Relaxed structures: CH on HfS2

In the stack, the two sheets are strained by up to about 3% to share a cell.

The stack (C18H18Hf4S8), relaxed in r2SCAN+rVV10:
48
Lattice="7.4188 0 0 -3.7094 6.4249 0 0 0 22.305" pbc="T T F"
S 0 2.142 7.034
S 3.71 2.142 7.034
S -1.855 5.354 7.034
S 1.855 5.354 7.034
Hf 0 0 8.436
Hf 3.709 0 8.436
Hf -1.855 3.213 8.436
Hf 1.855 3.213 8.436
S 1.854 1.07 9.843
S 5.565 1.07 9.842
S 0.001 4.284 9.843
S 3.709 4.284 9.842
H 0.309 1.598 12.627
H 2.784 1.598 12.629
H 5.255 1.599 12.632
H -0.928 3.739 12.63
H 1.547 3.739 12.627
H 4.02 3.738 12.632
H -2.163 5.88 12.627
H 0.31 5.882 12.627
H 2.783 5.881 12.627
C 0.31 1.598 13.733
C 2.783 1.598 13.735
C 5.255 1.599 13.736
C -0.927 3.74 13.735
C 1.547 3.74 13.733
C 4.019 3.739 13.736
C -2.163 5.881 13.734
C 0.31 5.882 13.734
C 2.783 5.882 13.733
C 0.31 0.17 14.203
C 2.783 0.169 14.203
C 5.256 0.169 14.203
C -0.926 2.311 14.204
C 1.547 2.311 14.203
C 4.02 2.311 14.206
C -2.163 4.453 14.204
C 0.31 4.453 14.203
C 2.783 4.453 14.203
H 0.31 0.17 15.309
H 2.783 0.17 15.31
H 5.256 0.169 15.31
H -0.926 2.311 15.311
H 1.546 2.312 15.31
H 4.019 2.311 15.312
H -2.163 4.454 15.311
H 0.311 4.454 15.31
H 2.782 4.454 15.31
